Relaxed point defects in Ca2PbHfSi2O10 (P-1)

Each is one defect in a periodic cell, named by the atoms that it adds and removes. Nearby atoms may have rearranged, and its site needn't be the most stable one. Unless it was free, the lattice is the bulk crystal's, which may come from another functional.

One O vacancy (Ca10Hf5O49Pb5Si10), relaxed in r2SCAN:
79
Lattice="-7.3233 -2.2856 6.8263 -8.0199 -3.0558 -6.8262 -10.5034 -13.742 -6.8177" pbc="T T T"
O -16.435 -15.261 -11.878
Pb -17.449 -15.3 -9.965
O -16.589 -13.038 -9.791
Ca -14.453 -13.773 -8.929
Si -21.026 -17.399 -8.567
O -14.307 -9.898 -8.493
O -22.416 -17.669 -7.763
O -12.775 -12.337 -7.785
O -15.724 -12.197 -7.523
O -11.609 -6.943 -7.527
Hf -14.137 -11.045 -6.817
Hf -10.057 -5.741 -6.807
O -16.603 -15.244 -6.104
O -12.574 -9.837 -6.123
O -8.452 -4.601 -6.139
O -19.483 -15.145 -5.919
O -9.852 -9.755 -5.909
O -15.469 -9.771 -5.803
O -13.987 -12.242 -5.172
Si -20.909 -15.377 -5.125
Si -16.903 -10.015 -5.063
Si -11.273 -10.007 -5.147
O -9.861 -6.892 -5.145
Si -7.189 -4.744 -5.122
Ca -12.173 -13.62 -4.83
Ca -17.859 -13.654 -4.74
Ca -13.791 -8.362 -4.716
Ca -8.164 -8.376 -4.727
O -20.851 -16.852 -4.386
O -11.316 -11.447 -4.4
O -7.122 -6.231 -4.401
O -12.813 -6.145 -4.352
O -16.869 -11.47 -4.29
O -21.203 -14.33 -3.89
O -15.672 -14.311 -3.881
O -11.59 -8.934 -3.912
O -7.558 -3.736 -3.896
Pb -20.584 -12.221 -3.418
Pb -14.961 -12.216 -3.389
Pb -10.898 -6.838 -3.405
O -14.272 -10.086 -2.959
O -10.235 -4.737 -2.952
O -18.344 -15.491 -2.944
O -4.539 -4.812 -2.927
O -18.691 -12.963 -2.493
O -13.008 -12.871 -2.48
O -14.661 -7.573 -2.487
O -4.787 -2.269 -2.493
O -9.036 -7.494 -2.409
Ca -12.09 -10.632 -2.225
Ca -7.964 -5.366 -2.168
Ca -13.615 -5.385 -2.081
Ca -17.679 -10.825 -1.98
Si -18.671 -14.419 -1.72
Si -14.617 -9.041 -1.726
Si -8.957 -8.991 -1.729
O -11.924 -6.838 -1.651
Si -4.833 -3.706 -1.736
O -15.928 -12.22 -1.613
O -2.229 -1.446 -1.578
O -16.046 -9.296 -0.999
O -10.403 -9.343 -1.032
O -6.304 -3.88 -1.018
O -13.31 -9.166 -0.769
O -9.156 -3.718 -0.843
O -17.371 -14.548 -0.744
Hf -11.725 -8.012 0.003
Hf -15.805 -13.418 0.107
Hf -7.619 -2.784 0.14
O -14.211 -12.211 0.765
O -10.166 -6.853 0.764
O -13.074 -6.756 0.98
O -3.374 -1.389 0.998
O -11.559 -9.211 1.629
O -7.504 -3.883 1.678
Si -4.804 -1.623 1.725
Ca -11.52 -5.248 2.109
O -9.223 -5.878 2.966
Pb -8.556 -3.842 3.487
